Relaxed structures from a DFT study of these cases:
- the reaction [C2H3O2]* + Mo(CO)6 → [C2H3O2]Mo(CO)5* + CO at a full inhibitor layer of acetic acid (bound by AcOH + NH2* → C2H3O2* + NH3; 4.3 per nm²), less one molecule per cell, on amorphous Si3N4 with 4.3 NH2 and 4.3 NH per nm²
- the reaction Mo(CO)6 → MoC6O6(NH2)* (in which the surface's Si-N bond parts, with what it took from the surface in brackets) at a full inhibitor layer of acetic acid (bound by AcOH + NH2* → C2H3O2* + NH3; 4.3 per nm²), less one molecule per cell, on amorphous Si3N4 with 4.3 NH2 and 4.3 NH per nm²
- the reaction Mo(CO)6 → Mo(CO)5* + CO at a full inhibitor layer of acetic acid (bound by AcOH + NH2* → C2H3O2* + NH3; 4.3 per nm²), less one molecule per cell, on amorphous Si3N4 with 4.3 NH2 and 4.3 NH per nm²
- Mo(CO)6 adsorbed on a full inhibitor layer of acetic acid (bound by AcOH + NH2* → C2H3O2* + NH3; 4.3 per nm²), less one molecule per cell, on amorphous Si3N4 with 4.3 NH2 and 4.3 NH per nm²
- Mo(CO)6 adsorbed on a full inhibitor layer of acetic acid (bound by AcOH + NH2* → C2H3O2* + NH3; 4.3 per nm²) on amorphous Si3N4 with 4.3 NH2 and 4.3 NH per nm²
- the reaction Mo(CO)6 → Mo(CO)5* + CO at a full inhibitor layer of acetic acid (bound by AcOH + NH2* → C2H3O2* + NH3; 4.3 per nm²) on amorphous Si3N4 with 4.3 NH2 and 4.3 NH per nm²
- the reaction Mo(CO)6 → MoC6O6(NH2)* (in which the surface's Si-N bond parts, with what it took from the surface in brackets) at a full inhibitor layer of acetic acid (bound by AcOH + NH2* → C2H3O2* + NH3; 4.3 per nm²) on amorphous Si3N4 with 4.3 NH2 and 4.3 NH per nm²
- the reaction [C2H3O2]* + Mo(CO)6 → [C2H3O2]Mo(CO)5* + CO at a full inhibitor layer of acetic acid (bound by AcOH + NH2* → C2H3O2* + NH3; 4.3 per nm²) on amorphous Si3N4 with 4.3 NH2 and 4.3 NH per nm²

They can include metastable forms and reference structures, such as a clean host or a free molecule. Learned potentials proposed many of the starting structures, and made any amorphous part.

A slab (C16H33MoN41O16Si31), relaxed in r2SCAN+rVV10 with the first 39 atoms held:
138
Lattice="10.7284 0 0 0.5929 10.8538 0 0 0 27.5" pbc="T T F"
H 2.188 4.547 6
H 5.754 2.33 6.18
H 10.494 4.261 6.169
H 3.997 7.335 6.398
H 6.981 8.052 6.417
H 3.483 2.948 6.589
H 6.258 10.457 6.727
H 5.228 4.859 6.786
Si 1.007 4.577 6.898
H 1.956 8.568 7.009
H 10.335 1.802 7.178
N 3.734 6.919 7.282
Si 5.192 1.868 7.478
N 3.711 2.662 7.536
N 8.811 6.255 7.483
H 2.967 10.382 7.474
N 5.474 0.144 7.553
H 8.732 0.884 7.605
H 11.187 8.916 7.608
N 0.959 6.191 7.706
Si 7.428 7.49 7.714
N 8.138 0.096 7.828
Si 4.791 5.75 7.882
Si 2.231 7.385 7.867
N 10.335 8.554 8.019
N 1.193 3.546 8.275
Si 10.277 6.88 8.401
N 3.258 10.443 8.433
Si 10.619 2.415 8.501
N 6.178 6.616 8.522
Si 6.697 0.455 8.707
N 6.376 2.136 8.839
Si 2.889 3.427 8.774
Si 9.291 9.658 8.783
Si 8.696 4.95 8.914
N 7.897 8.588 8.904
N 9.094 3.269 8.985
N 3.942 4.813 9.137
N 2.371 7.853 9.543
Si 2.261 0.795 9.617
N 0.537 1.142 9.573
Si 3.483 9.261 9.636
Si 7.492 3.038 9.836
N 9.798 5.961 9.789
N 7.268 4.743 9.877
N 3.084 2.263 9.99
N 4.978 8.634 10.021
Si 6.635 8.918 10.033
Si 6.417 6.198 10.211
N 7.107 10.529 10.343
N 9.645 10.504 10.316
Si 3.931 5.092 10.829
N 3.414 10.561 10.812
Si 10.516 0.26 10.903
Si 1.965 7.069 11.105
N 7.05 7.583 11.075
N 5.009 6.292 11.236
N 2.298 5.337 11.273
Si 10.032 5.746 11.45
N 7.772 2.502 11.472
Si 8.423 10.296 11.515
Si 3.671 2.455 11.605
N 4.66 3.8 11.636
Si 4.702 7.941 11.641
N 0.956 9.687 11.636
N 10.51 4.103 11.819
N 11.111 7.049 11.752
N 3.033 7.996 12.144
N 4.751 1.265 12.172
N 10.468 1.362 12.281
Si 9.416 2.759 12.276
Si 1.44 4.229 12.321
Si 4.381 10.713 12.259
Si 10.644 8.559 12.446
N 8.965 8.83 12.37
Si 6.45 1.723 12.507
N 2.218 2.698 12.545
N 8.705 5.987 12.506
Si 7.934 7.48 12.497
H 4.903 4.106 12.575
N 5.26 9.285 12.6
N 7.335 0.329 12.858
Si 2.142 9.361 12.854
Si 1.282 1.392 13.19
N 2.938 10.841 13.315
H 8.742 5.458 13.37
H 5.728 9.218 13.491
H 7.631 0.093 13.795
O 6.28 2.733 13.838
O 9.065 3.178 13.845
O 6.908 7.516 13.828
O 1.319 4.929 13.863
N 0.876 8.781 13.891
O 3.521 5.229 14.181
C 2.376 5.325 14.577
H 0.984 8.07 14.599
O 0.8 1.734 14.727
C 5.762 2.229 14.995
C 7.073 6.974 15.046
O 5.464 1.066 15.12
C 9.026 2.64 15.087
O 8.606 1.535 15.321
O 8.104 6.447 15.397
H 5.021 6.591 15.375
O 8.527 9.523 15.429
H 4.819 3.97 15.711
C 1.58 1.784 15.845
H 10.497 3.979 15.811
C 2.006 5.891 15.915
C 5.84 7.113 15.879
O 2.342 2.691 16.048
C 5.608 3.286 16.036
H 0.956 6.176 15.96
H 5.563 8.168 15.952
C 9.516 3.61 16.112
H 6.529 3.863 16.129
H 8.855 4.478 16.141
H 2.648 6.738 16.153
H 2.249 10.576 16.244
C 8.696 9.408 16.549
H 2.185 5.111 16.659
C 1.315 0.629 16.75
H 0.237 0.523 16.886
H 5.999 6.694 16.869
H 5.331 2.835 16.984
H 9.556 3.14 17.09
H 1.83 0.747 17.7
O 1.286 8.478 18.077
C 10.921 8.749 18.274
O 8.291 6.059 18.508
C 8.525 7.176 18.493
Mo 8.942 9.189 18.578
C 8.766 0.338 18.754
C 6.935 9.587 18.777
O 8.997 1.447 18.895
O 5.815 9.795 18.855
C 9.149 9.006 20.611
O 9.264 8.914 21.743

A slab (C16H33MoN41O16Si31), relaxed in r2SCAN+rVV10 with the first 39 atoms held:
138
Lattice="10.7284 0 0 0.5929 10.8538 0 0 0 27.5" pbc="T T F"
H 2.188 4.547 6
H 5.754 2.33 6.18
H 10.494 4.261 6.169
H 3.997 7.335 6.398
H 6.981 8.052 6.417
H 3.483 2.948 6.589
H 6.258 10.457 6.727
H 5.228 4.859 6.786
Si 1.007 4.577 6.898
H 1.956 8.568 7.009
H 10.335 1.802 7.178
N 3.734 6.919 7.282
Si 5.192 1.868 7.478
N 3.711 2.662 7.536
N 8.811 6.255 7.483
H 2.967 10.382 7.474
N 5.474 0.144 7.553
H 8.732 0.884 7.605
H 11.187 8.916 7.608
N 0.959 6.191 7.706
Si 7.428 7.49 7.714
N 8.138 0.096 7.828
Si 4.791 5.75 7.882
Si 2.231 7.385 7.867
N 10.335 8.554 8.019
N 1.193 3.546 8.275
Si 10.277 6.88 8.401
N 3.258 10.443 8.433
Si 10.619 2.415 8.501
N 6.178 6.616 8.522
Si 6.697 0.455 8.707
N 6.376 2.136 8.839
Si 2.889 3.427 8.774
Si 9.291 9.658 8.783
Si 8.696 4.95 8.914
N 7.897 8.588 8.904
N 9.094 3.269 8.985
N 3.942 4.813 9.137
N 2.371 7.853 9.543
Si 2.26 0.794 9.617
N 0.537 1.144 9.576
Si 3.484 9.26 9.636
Si 7.492 3.038 9.836
N 9.798 5.961 9.789
N 7.269 4.743 9.877
N 3.082 2.263 9.989
N 4.978 8.631 10.018
Si 6.633 8.919 10.032
Si 6.417 6.198 10.211
N 7.106 10.529 10.343
N 9.644 10.508 10.316
Si 3.932 5.09 10.829
N 3.415 10.559 10.81
Si 10.515 0.262 10.905
Si 1.968 7.067 11.105
N 7.045 7.585 11.079
N 5.009 6.29 11.237
N 2.301 5.336 11.275
Si 10.034 5.746 11.45
N 7.772 2.501 11.472
Si 8.422 10.295 11.515
Si 3.668 2.455 11.603
N 4.659 3.799 11.638
Si 4.706 7.941 11.641
N 0.959 9.687 11.632
N 10.514 4.104 11.822
N 0.385 7.048 11.751
N 3.035 7.995 12.143
N 4.749 1.264 12.162
N 10.464 1.361 12.289
Si 9.417 2.763 12.278
Si 1.443 4.23 12.329
Si 4.379 10.713 12.258
Si 10.648 8.559 12.441
N 8.971 8.83 12.362
Si 6.445 1.719 12.498
N 2.218 2.695 12.547
N 8.706 5.988 12.506
Si 7.939 7.483 12.497
H 4.889 4.108 12.58
N 5.254 9.285 12.602
N 7.314 0.315 12.861
Si 2.144 9.361 12.85
Si 1.279 1.392 13.198
N 2.936 10.842 13.311
H 8.753 5.464 13.373
H 5.77 9.235 13.465
H 7.684 0.143 13.786
O 6.28 2.725 13.834
O 9.059 3.19 13.841
O 6.918 7.535 13.832
O 1.331 4.941 13.861
N 0.877 8.783 13.886
O 3.539 5.154 14.218
C 2.393 5.317 14.584
H 0.986 8.068 14.591
O 0.826 1.779 14.733
C 5.716 2.248 14.976
O 5.344 1.104 15.092
C 8.984 2.645 15.078
C 7.117 7.04 15.064
O 8.604 1.519 15.286
O 8.162 6.537 15.409
O 8.735 9.509 15.42
H 5.077 6.64 15.453
H 5.956 4.255 15.716
C 1.584 1.793 15.868
H 10.386 3.999 15.897
C 2.021 5.96 15.884
H 0.967 6.235 15.917
C 5.9 7.189 15.92
H 5.609 8.242 15.964
C 5.625 3.278 16.056
C 9.384 3.628 16.125
H 8.716 4.49 16.092
H 2.655 6.828 16.061
H 3.148 10.801 16.059
O 2.06 2.819 16.276
H 1.412 10.71 16.345
H 4.591 3.329 16.399
C 1.708 0.459 16.527
C 9.003 9.383 16.519
H 2.212 5.235 16.678
H 6.241 2.944 16.894
H 6.089 6.807 16.92
H 9.362 3.169 17.108
H 1.911 0.581 17.588
O 1.67 8.331 18.077
C 0.575 8.623 18.231
O 8.517 6.075 18.508
C 8.809 7.178 18.483
Mo 9.351 9.163 18.535
C 9.368 0.264 18.646
O 9.741 1.339 18.74
C 7.387 9.709 18.81
O 6.294 10.007 18.944
C 9.594 8.997 20.565
O 9.717 8.912 21.697

A slab (C16H33MoN41O16Si31), relaxed in r2SCAN+rVV10 with the first 39 atoms held:
138
Lattice="10.7284 0 0 0.5929 10.8538 0 0 0 27.5" pbc="T T F"
H 2.188 4.547 6
H 5.754 2.33 6.18
H 10.494 4.261 6.169
H 3.997 7.335 6.398
H 6.981 8.052 6.417
H 3.483 2.948 6.589
H 6.258 10.457 6.727
H 5.228 4.859 6.786
Si 1.007 4.577 6.898
H 1.956 8.568 7.009
H 10.335 1.802 7.178
N 3.734 6.919 7.282
Si 5.192 1.868 7.478
N 3.711 2.662 7.536
N 8.811 6.255 7.483
H 2.967 10.382 7.474
N 5.474 0.144 7.553
H 8.732 0.884 7.605
H 11.187 8.916 7.608
N 0.959 6.191 7.706
Si 7.428 7.49 7.714
N 8.138 0.096 7.828
Si 4.791 5.75 7.882
Si 2.231 7.385 7.867
N 10.335 8.554 8.019
N 1.193 3.546 8.275
Si 10.277 6.88 8.401
N 3.258 10.443 8.433
Si 10.619 2.415 8.501
N 6.178 6.616 8.522
Si 6.697 0.455 8.707
N 6.376 2.136 8.839
Si 2.889 3.427 8.774
Si 9.291 9.658 8.783
Si 8.696 4.95 8.914
N 7.897 8.588 8.904
N 9.094 3.269 8.985
N 3.942 4.813 9.137
N 2.371 7.853 9.543
Si 2.262 0.795 9.617
N 0.539 1.142 9.571
Si 3.484 9.261 9.636
Si 7.491 3.038 9.835
N 9.797 5.962 9.789
N 7.269 4.743 9.878
N 3.084 2.264 9.991
N 4.978 8.633 10.021
Si 6.636 8.918 10.034
Si 6.418 6.199 10.211
N 7.107 10.529 10.343
N 9.646 10.506 10.314
Si 3.931 5.091 10.83
N 3.417 10.561 10.811
Si 10.517 0.261 10.901
Si 1.965 7.069 11.105
N 7.05 7.582 11.077
N 5.009 6.291 11.237
N 2.297 5.336 11.272
N 7.77 2.5 11.471
Si 10.03 5.748 11.45
Si 8.426 10.298 11.513
Si 3.671 2.455 11.608
N 4.66 3.798 11.634
Si 4.702 7.941 11.64
N 0.959 9.687 11.632
N 10.508 4.104 11.815
N 11.111 7.049 11.752
N 3.033 7.996 12.143
N 4.751 1.265 12.179
N 10.468 1.364 12.276
Si 9.415 2.759 12.272
Si 1.437 4.227 12.317
Si 4.381 10.712 12.26
Si 10.645 8.561 12.444
N 8.967 8.832 12.365
Si 6.453 1.722 12.511
N 2.216 2.698 12.548
N 8.707 5.991 12.511
Si 7.936 7.485 12.501
H 4.913 4.103 12.57
N 5.261 9.284 12.599
N 7.344 0.332 12.859
Si 2.143 9.362 12.853
Si 1.281 1.39 13.191
N 2.939 10.841 13.315
H 8.74 5.458 13.372
H 5.721 9.211 13.494
H 7.62 0.074 13.795
O 6.274 2.734 13.838
O 9.059 3.185 13.838
O 6.92 7.532 13.835
O 1.311 4.92 13.865
N 0.876 8.785 13.886
O 3.513 5.23 14.15
C 2.376 5.306 14.572
H 0.972 8.087 14.609
O 0.77 1.705 14.725
C 5.76 2.235 14.997
C 7.044 6.957 15.046
O 5.524 1.06 15.149
C 9.028 2.666 15.087
O 8.583 1.576 15.341
H 4.991 6.528 15.276
O 8.061 6.424 15.421
O 8.653 9.533 15.466
H 4.832 4.033 15.593
H 10.493 4.059 15.726
C 5.774 7.062 15.824
C 1.51 1.743 15.869
C 2.026 5.82 15.935
H 5.466 8.108 15.89
O 2.378 2.558 16.041
C 5.536 3.309 16.007
H 1 6.18 15.984
C 9.556 3.639 16.091
H 6.475 3.832 16.203
H 8.858 4.472 16.192
H 2.729 6.596 16.234
H 1.864 10.577 16.406
H 2.128 4.981 16.629
C 8.373 9.718 16.556
C 1.06 0.704 16.839
H 5.896 6.637 16.816
H 10.703 0.764 16.949
H 5.134 2.884 16.921
H 9.688 3.155 17.055
O 4.781 10.183 17.666
H 1.566 0.812 17.794
C 5.879 10.117 17.972
C 7.461 1.153 18.381
O 7.567 2.289 18.354
Mo 7.856 9.965 18.53
C 7.682 7.933 18.747
O 7.596 6.803 18.893
C 9.832 9.811 19.05
O 10.938 9.716 19.326
C 7.328 10.186 20.5
O 7.033 10.308 21.596

A slab (C10H33N41O10Si31), relaxed in r2SCAN+rVV10 with the first 39 atoms held:
125
Lattice="10.7284 0 0 0.5929 10.8538 0 0 0 25" pbc="T T F"
H 2.188 4.547 6
H 5.754 2.33 6.18
H 10.494 4.261 6.169
H 3.997 7.335 6.398
H 6.981 8.052 6.418
H 3.483 2.948 6.589
H 6.258 10.457 6.727
H 5.228 4.859 6.786
Si 1.007 4.577 6.898
H 1.956 8.568 7.009
H 10.335 1.802 7.179
N 3.734 6.919 7.282
Si 5.192 1.868 7.478
N 3.711 2.662 7.536
N 8.811 6.255 7.483
H 2.967 10.382 7.474
N 5.474 0.144 7.553
H 8.732 0.884 7.606
H 11.187 8.916 7.608
N 0.959 6.191 7.706
Si 7.428 7.49 7.714
N 8.138 0.096 7.828
Si 4.791 5.75 7.882
Si 2.231 7.385 7.867
N 10.335 8.554 8.019
N 1.193 3.546 8.275
Si 10.277 6.88 8.401
N 3.258 10.443 8.433
Si 10.619 2.415 8.501
N 6.178 6.616 8.522
Si 6.697 0.455 8.707
N 6.376 2.136 8.839
Si 2.889 3.427 8.774
Si 9.291 9.658 8.783
Si 8.696 4.95 8.914
N 7.897 8.588 8.904
N 9.094 3.269 8.985
N 3.942 4.813 9.137
N 2.371 7.853 9.543
Si 2.262 0.793 9.617
N 0.54 1.147 9.576
Si 3.482 9.259 9.635
Si 7.491 3.037 9.841
N 9.795 5.962 9.791
N 7.271 4.746 9.884
N 3.083 2.263 9.988
N 4.976 8.626 10.004
Si 6.628 8.923 10.025
Si 6.416 6.201 10.214
N 7.104 10.53 10.341
N 9.645 10.521 10.308
Si 3.933 5.086 10.83
N 3.416 10.557 10.808
Si 10.518 0.265 10.901
Si 1.975 7.065 11.101
N 7.02 7.602 11.098
N 5.01 6.286 11.24
N 2.301 5.332 11.272
N 7.769 2.5 11.481
Si 10.033 5.746 11.453
Si 8.426 10.298 11.503
Si 3.667 2.453 11.602
N 4.662 3.793 11.637
Si 4.722 7.944 11.636
N 0.964 9.686 11.616
N 0.391 7.044 11.744
N 10.508 4.102 11.822
N 3.043 7.999 12.133
N 4.745 1.257 12.155
N 10.462 1.358 12.292
Si 9.416 2.76 12.279
Si 1.44 4.231 12.326
N 8.986 8.832 12.334
Si 4.371 10.71 12.262
Si 10.657 8.558 12.423
Si 6.436 1.707 12.504
N 2.215 2.697 12.546
N 8.716 6.008 12.516
Si 7.949 7.497 12.501
H 4.903 4.101 12.577
N 5.221 9.278 12.633
Si 2.146 9.361 12.84
N 7.288 0.285 12.86
Si 1.277 1.393 13.199
H 8.606 5.404 13.324
H 5.951 9.321 13.327
N 2.926 10.846 13.302
H 7.753 0.206 13.758
O 9.064 3.178 13.848
O 6.263 2.684 13.857
O 1.317 4.947 13.859
O 7.041 7.667 13.892
N 0.877 8.784 13.872
O 3.525 5.193 14.176
C 2.384 5.329 14.568
H 0.98 8.073 14.581
O 0.85 1.788 14.741
C 6.733 6.82 14.897
O 5.281 1.038 15.049
C 5.645 2.187 14.969
C 8.972 2.568 15.054
O 7.302 5.771 15.07
H 4.738 7.462 15.106
O 8.613 1.426 15.197
H 4.871 4.037 15.625
C 5.623 7.36 15.739
H 2.809 0.09 15.906
C 1.632 1.823 15.86
C 2.036 5.953 15.886
C 5.475 3.221 16.027
H 10.387 3.812 16.004
H 0.962 6.071 16.012
H 2.542 6.915 15.975
H 8.729 4.387 16.116
H 5.884 8.356 16.103
C 9.354 3.496 16.159
O 1.987 2.876 16.32
H 6.443 3.65 16.285
H 1.709 10.648 16.301
C 1.945 0.485 16.446
H 5.411 6.685 16.563
H 2.414 5.301 16.674
H 4.992 2.781 16.894
H 9.255 2.996 17.119
H 2.202 0.598 17.496

A slab (C16H33MoN41O16Si31), relaxed in r2SCAN+rVV10 with the first 39 atoms held:
138
Lattice="10.7284 0 0 0.5929 10.8538 0 0 0 27.5" pbc="T T F"
H 2.188 4.547 6
H 5.754 2.33 6.18
H 10.494 4.261 6.169
H 3.997 7.335 6.398
H 6.981 8.052 6.417
H 3.483 2.948 6.589
H 6.258 10.457 6.727
H 5.228 4.859 6.786
Si 1.007 4.577 6.898
H 1.956 8.568 7.009
H 10.335 1.802 7.178
N 3.734 6.919 7.282
Si 5.192 1.868 7.478
N 3.711 2.662 7.536
N 8.811 6.255 7.483
H 2.967 10.382 7.474
N 5.474 0.144 7.553
H 8.732 0.884 7.605
H 11.187 8.916 7.608
N 0.959 6.191 7.706
Si 7.428 7.49 7.714
N 8.138 0.096 7.828
Si 4.791 5.75 7.882
Si 2.231 7.385 7.867
N 10.335 8.554 8.019
N 1.193 3.546 8.275
Si 10.277 6.88 8.401
N 3.258 10.443 8.433
Si 10.619 2.415 8.501
N 6.178 6.616 8.522
Si 6.697 0.455 8.707
N 6.376 2.136 8.839
Si 2.889 3.427 8.774
Si 9.291 9.658 8.783
Si 8.696 4.95 8.914
N 7.897 8.588 8.904
N 9.094 3.269 8.985
N 3.942 4.813 9.137
N 2.371 7.853 9.543
Si 2.249 0.789 9.62
N 0.528 1.142 9.582
Si 3.478 9.26 9.634
Si 7.493 3.039 9.845
N 9.806 5.956 9.793
N 7.27 4.747 9.879
N 3.073 2.256 9.981
N 4.969 8.63 10.011
Si 6.623 8.922 10.019
Si 6.419 6.202 10.214
N 7.102 10.526 10.331
N 9.648 10.498 10.318
Si 3.941 5.082 10.83
N 3.391 10.548 10.816
Si 10.506 0.276 10.921
Si 1.976 7.056 11.099
N 7.026 7.604 11.085
N 5.011 6.288 11.243
N 2.306 5.33 11.266
N 7.775 2.513 11.488
Si 10.033 5.743 11.461
Si 8.415 10.281 11.502
Si 3.668 2.451 11.587
N 4.682 3.779 11.605
Si 4.716 7.944 11.641
N 0.934 9.705 11.686
N 0.395 7.044 11.757
N 10.522 4.116 11.868
N 4.739 1.251 12.128
N 3.031 7.993 12.144
N 10.464 1.37 12.304
Si 9.419 2.773 12.31
Si 1.462 4.236 12.347
Si 4.367 10.709 12.265
Si 10.643 8.543 12.441
N 8.975 8.821 12.37
Si 6.427 1.706 12.484
N 2.225 2.69 12.541
N 8.705 5.999 12.499
Si 7.927 7.481 12.504
H 4.914 4.082 12.551
N 5.222 9.279 12.63
N 7.263 0.278 12.832
Si 2.152 9.363 12.853
Si 1.282 1.403 13.219
H 8.559 5.378 13.289
N 2.922 10.842 13.316
H 5.886 9.298 13.39
H 7.752 0.232 13.719
O 6.249 2.672 13.85
O 9.056 3.188 13.883
O 1.456 4.95 13.881
O 6.988 7.613 13.87
N 0.913 8.67 13.938
O 3.694 4.929 14.061
H 1.189 7.744 14.257
C 2.605 5.149 14.55
O 6.954 5.549 14.748
O 0.861 1.815 14.753
C 6.559 6.685 14.762
O 5.231 0.997 14.945
C 5.594 2.151 14.923
O 8.661 1.276 14.999
C 8.843 2.47 15.011
H 4.765 7.735 15.183
O 9.741 5.927 15.463
O 7.584 9.766 15.605
C 10.077 6.987 15.743
C 5.583 7.261 15.731
C 8.685 9.458 15.694
H 5.642 4.122 15.764
H 2.64 6.798 15.837
H 3.388 0.767 15.911
C 1.647 1.969 15.87
C 2.431 5.729 15.91
C 5.386 3.108 16.048
H 2.492 10.696 16.024
H 8.239 4.173 16.12
C 8.858 3.288 16.25
C 2.383 0.761 16.343
H 1.437 5.569 16.305
H 6.063 8.047 16.315
Mo 10.547 8.887 16.251
O 1.682 3.038 16.416
H 4.348 3.038 16.376
H 9.882 3.62 16.43
H 5.203 6.485 16.386
H 3.17 5.297 16.581
H 6.011 2.785 16.883
C 10.787 10.785 16.979
H 8.524 2.68 17.085
C 1.56 8.476 17.242
H 2.472 0.809 17.426
O 10.269 0.902 17.581
O 2.454 8.313 17.942
C 9.684 8.549 17.959
C 6.483 10.84 18.205
O 6.867 0.546 18.266
O 9.146 8.334 18.957

A slab (C15H33MoN41O15Si31), relaxed in r2SCAN+rVV10 with the first 39 atoms held:
136
Lattice="10.7284 0 0 0.5929 10.8538 0 0 0 27.5" pbc="T T F"
H 2.188 4.547 6
H 5.754 2.33 6.18
H 10.494 4.261 6.169
H 3.997 7.335 6.398
H 6.981 8.052 6.417
H 3.483 2.948 6.589
H 6.258 10.457 6.727
H 5.228 4.859 6.786
Si 1.007 4.577 6.898
H 1.956 8.568 7.009
H 10.335 1.802 7.178
N 3.734 6.919 7.282
Si 5.192 1.868 7.478
N 3.711 2.662 7.536
N 8.811 6.255 7.483
H 2.967 10.382 7.474
N 5.474 0.144 7.553
H 8.732 0.884 7.605
H 11.187 8.916 7.608
N 0.959 6.191 7.706
Si 7.428 7.49 7.714
N 8.138 0.096 7.828
Si 4.791 5.75 7.882
Si 2.231 7.385 7.867
N 10.335 8.554 8.019
N 1.193 3.546 8.275
Si 10.277 6.88 8.401
N 3.258 10.443 8.433
Si 10.619 2.415 8.501
N 6.178 6.616 8.522
Si 6.697 0.455 8.707
N 6.376 2.136 8.839
Si 2.889 3.427 8.774
Si 9.291 9.658 8.783
Si 8.696 4.95 8.914
N 7.897 8.588 8.904
N 9.094 3.269 8.985
N 3.942 4.813 9.137
N 2.371 7.853 9.543
Si 2.251 0.789 9.62
N 0.529 1.143 9.581
Si 3.478 9.26 9.635
Si 7.492 3.038 9.846
N 9.805 5.957 9.792
N 7.271 4.748 9.881
N 3.074 2.256 9.979
N 4.97 8.631 10.009
Si 6.622 8.923 10.019
Si 6.418 6.203 10.216
N 7.104 10.527 10.331
N 9.649 10.501 10.316
Si 3.942 5.08 10.83
N 3.391 10.549 10.817
Si 10.507 0.276 10.919
Si 1.979 7.056 11.1
N 7.016 7.61 11.094
N 5.009 6.287 11.242
N 2.308 5.329 11.267
N 7.774 2.507 11.487
Si 10.034 5.743 11.46
Si 8.418 10.282 11.499
Si 3.668 2.45 11.585
N 4.683 3.778 11.607
Si 4.722 7.945 11.641
N 0.936 9.705 11.681
N 0.397 7.043 11.756
N 10.521 4.115 11.862
N 4.74 1.248 12.122
N 3.034 7.995 12.143
N 10.462 1.369 12.303
Si 9.418 2.773 12.305
Si 1.461 4.234 12.344
Si 4.364 10.709 12.268
Si 10.646 8.544 12.437
N 8.98 8.822 12.361
Si 6.426 1.7 12.483
N 2.223 2.689 12.536
N 8.706 6.002 12.496
Si 7.931 7.486 12.507
H 4.913 4.081 12.553
N 5.215 9.277 12.64
N 7.26 0.269 12.834
Si 2.152 9.364 12.851
Si 1.28 1.404 13.217
H 8.55 5.374 13.278
N 2.918 10.844 13.317
H 5.92 9.318 13.361
H 7.751 0.222 13.721
O 6.249 2.658 13.853
O 9.052 3.194 13.876
O 1.446 4.949 13.877
O 7.02 7.635 13.891
N 0.909 8.675 13.934
O 3.682 4.886 14.08
H 1.181 7.751 14.263
C 2.593 5.134 14.556
O 0.855 1.828 14.747
O 6.889 5.538 14.681
C 6.542 6.689 14.741
O 5.211 0.974 14.914
C 5.591 2.123 14.917
O 8.665 1.283 14.996
C 8.839 2.479 15.004
H 4.786 7.787 15.193
O 9.682 5.972 15.468
C 10.062 7.017 15.75
C 5.584 7.264 15.726
H 5.748 4.057 15.833
H 2.638 6.8 15.815
C 8.675 9.491 15.802
O 7.575 9.815 15.776
H 3.382 0.804 15.879
C 1.632 1.994 15.868
C 2.417 5.735 15.905
H 2.496 10.729 16.042
C 5.396 3.058 16.063
H 8.22 4.183 16.101
C 8.846 3.305 16.238
C 2.389 0.801 16.338
H 4.334 3.071 16.318
H 1.417 5.595 16.295
H 6.09 8.012 16.337
Mo 10.565 8.907 16.266
O 1.64 3.062 16.419
H 9.867 3.647 16.417
H 5.174 6.478 16.35
H 3.145 5.307 16.589
H 5.926 2.647 16.925
C 10.807 10.802 16.989
H 8.515 2.702 17.077
C 1.608 8.505 17.197
H 2.503 0.862 17.418
O 10.272 0.924 17.588
O 2.529 8.36 17.868
C 9.779 8.545 18.005
O 9.307 8.304 19.03
